Relaxed point defects in Hf3Ge (I-4)

Each is one defect in a periodic cell, named by the atoms that it adds and removes. Nearby atoms may have rearranged, and its site needn't be the most stable one. Unless it was free, the lattice is the bulk crystal's, which may come from another functional.

One Hf vacancy (Ge12Hf35), relaxed in r2SCAN:
47
Lattice="0 10.9424 0 5.4712 -5.4712 8.1511 21.8847 0 16.3021" pbc="T T T"
Hf 0.919 1.182 1.212
Ge 3.23 0.419 2.531
Hf 4.571 4.328 3.902
Hf 3.129 7.416 4.071
Hf 6.966 10.65 5.322
Ge 4.995 -2.218 5.556
Ge 5.831 2.23 5.565
Hf 8.58 1.983 6.786
Hf 7.431 7.838 6.754
Hf 6.636 4.555 6.94
Ge 7.701 -0.438 7.99
Hf 9.393 5.821 8.005
Hf 5.801 1.547 8.279
Ge 10.476 3.263 8.318
Hf 8.948 -2.36 9.502
Hf 7.808 3.501 9.516
Hf 9.765 0.92 9.62
Hf 12.151 10.033 9.618
Ge 13.14 5.048 10.737
Hf 10.571 3.931 11.006
Hf 11.211 7.049 10.987
Hf 11.866 1.177 12.053
Hf 13.282 -1.982 12.244
Hf 14.427 3.133 12.207
Hf 15.252 6.369 12.4
Ge 14.175 0.443 13.422
Hf 16.108 -1.541 13.688
Hf 16.76 1.549 13.693
Hf 15.509 4.299 14.794
Hf 18.815 3.529 14.935
Hf 17.232 6.695 14.92
Hf 19.89 8.527 14.931
Ge 19.65 5.907 16.096
Hf 17.96 -0.332 16.18
Ge 16.876 2.246 16.45
Hf 21.562 3.911 16.442
Hf 20.942 -1.169 17.499
Hf 18.405 -3.115 17.643
Hf 19.527 1.97 17.689
Hf 23.422 5.135 18.908
Hf 20.356 5.771 18.906
Ge 22.314 -3.237 19.165
Ge 21.482 3.196 19.191
Hf 24.004 2.327 20.398
Hf 23.061 -0.963 20.514
Ge 24.147 5.008 21.592
Hf 26.159 -4.543 23.251

One Ge vacancy (Ge11Hf36), relaxed in r2SCAN:
47
Lattice="0 10.9424 0 5.4712 -5.4712 8.1511 21.8847 0 16.3021" pbc="T T T"
Hf 0.974 1.179 1.208
Hf 4.552 4.262 3.892
Hf 3.113 7.473 4.092
Hf 3.915 0.29 5.298
Hf 6.994 10.637 5.306
Ge 5.044 -2.261 5.594
Ge 5.903 2.25 5.592
Hf 8.596 1.997 6.809
Hf 7.455 7.825 6.789
Hf 6.665 4.536 6.999
Ge 7.702 -0.412 7.99
Hf 9.38 5.81 8.027
Hf 5.799 1.567 8.275
Ge 10.511 3.246 8.297
Hf 8.992 -2.294 9.461
Hf 7.82 3.555 9.576
Hf 9.764 0.937 9.672
Hf 12.119 10.035 9.658
Ge 13.181 5.039 10.717
Hf 10.6 3.958 10.985
Hf 11.183 6.971 10.974
Hf 11.86 1.186 12.06
Hf 13.285 -2.011 12.236
Hf 14.413 3.115 12.21
Hf 15.238 6.384 12.371
Ge 14.162 0.416 13.428
Hf 16.112 -1.55 13.692
Hf 16.72 1.539 13.708
Hf 17.365 6.651 14.739
Hf 15.48 4.301 14.779
Hf 19.899 8.596 14.91
Hf 18.779 3.469 14.961
Ge 19.657 5.914 16.143
Hf 17.966 -0.312 16.187
Hf 21.566 3.928 16.416
Ge 16.849 2.24 16.457
Hf 20.959 -1.151 17.515
Hf 18.388 -3.118 17.639
Hf 19.525 1.988 17.68
Hf 23.428 5.149 18.909
Hf 20.338 5.776 18.903
Ge 22.304 -3.24 19.167
Ge 21.455 3.222 19.161
Hf 23.896 2.306 20.284
Hf 23.003 -0.998 20.596
Ge 24.137 5.034 21.576
Hf 26.193 -4.546 23.278
